Relaxed crystal structures

Cu3TaTe4 (P-43m), relaxed in HSE06+D3:
{"group": "P-43m", "cell": {"a": 5.814}, "sites": [["Ta", "1a", 0, 0, 0], ["Cu", "3d", 0.5, 0, 0], ["Te", "4e", 0.2622, 0.2622, 0.2622]]}

CuBe2AlTe4 (I-4), relaxed in HSE06+D3:
{"group": "I-4", "cell": {"a": 5.754, "c": 11.418}, "sites": [["Be", "2a", 0, 0, 0], ["Al", "2b", 0, 0, 0.5], ["Be", "2c", 0, 0.5, 0.25], ["Cu", "2d", 0, 0.5, 0.75], ["Te", "8g", 0.226, 0.2466, 0.1276]]}

CuAlTe2 (P-4m2), relaxed in HSE06+D3:
{"group": "P-4m2", "cell": {"a": 4.189, "c": 5.986}, "sites": [["Cu", "1a", 0, 0, 0], ["Al", "1c", 0.5, 0.5, 0.5], ["Te", "2g", 0, 0.5, 0.2414]]}

Cu2Be2Te3 (I-4m2), relaxed in HSE06+D3:
{"group": "I-4m2", "cell": {"a": 3.979, "c": 17.593}, "sites": [["Cu", "2a", 0, 0, 0], ["Cu", "2b", 0, 0, 0.5], ["Be", "4e", 0, 0, 0.1735], ["Te", "4f", 0, 0.5, 0.0965], ["Te", "2d", 0, 0.5, 0.75]]}

Cu2Te (Fm-3m), relaxed in HSE06+D3:
{"group": "Fm-3m", "cell": {"a": 6.036}, "sites": [["Te", "4a", 0, 0, 0], ["Cu", "8c", 0.25, 0.25, 0.25]]}

TlCuAl2Te4 (I-4m2), relaxed in HSE06+D3:
{"group": "I-4m2", "cell": {"a": 4.166, "c": 26.944}, "sites": [["Cu", "2a", 0, 0, 0], ["Tl", "2c", 0, 0.5, 0.25], ["Al", "4e", 0, 0, 0.3879], ["Te", "4f", 0, 0.5, 0.054], ["Te", "4f", 0, 0.5, 0.8295]]}

AgCuAl2Te4 (P-4m2), relaxed in HSE06+D3:
{"group": "P-4m2", "cell": {"a": 4.214, "c": 12.486}, "sites": [["Cu", "1a", 0, 0, 0], ["Ag", "1d", 0, 0, 0.5], ["Al", "2f", 0.5, 0.5, 0.2384], ["Te", "2g", 0, 0.5, 0.1147], ["Te", "2g", 0, 0.5, 0.6395]]}

TlCuAl2Te4 (Amm2), relaxed in HSE06+D3:
{"group": "Amm2", "cell": {"a": 4.177, "b": 4.193, "c": 26.848}, "sites": [["Cu", "2a", 0, 0, 0], ["Tl", "2a", 0, 0, 0.7366], ["Al", "2b", 0.5, 0, 0.6117], ["Al", "2b", 0.5, 0, 0.388], ["Te", "2a", 0, 0, 0.5538], ["Te", "2b", 0.5, 0, 0.9462], ["Te", "2b", 0.5, 0, 0.1704], ["Te", "2a", 0, 0, 0.3306]]}

CuBe2AlTe4 (I-42m), relaxed in HSE06+D3:
{"group": "I-42m", "cell": {"a": 5.733, "c": 11.555}, "sites": [["Be", "4d", 0, 0.5, 0.25], ["Cu", "2a", 0, 0, 0], ["Al", "2b", 0, 0, 0.5], ["Te", "8i", 0.2461, 0.2461, 0.1346]]}

AgCuAl2Te4 (I-4), relaxed in HSE06+D3:
{"group": "I-4", "cell": {"a": 6.108, "c": 11.896}, "sites": [["Cu", "2a", 0, 0, 0], ["Al", "2b", 0, 0, 0.5], ["Ag", "2c", 0, 0.5, 0.25], ["Al", "2d", 0, 0.5, 0.75], ["Te", "8g", 0.2578, 0.2381, 0.1195]]}

AgCuAl2Te4 (I-42m), relaxed in HSE06+D3:
{"group": "I-42m", "cell": {"a": 5.99, "c": 12.336}, "sites": [["Al", "4d", 0, 0.5, 0.25], ["Cu", "2a", 0, 0, 0], ["Ag", "2b", 0, 0, 0.5], ["Te", "8i", 0.2377, 0.2377, 0.1266]]}
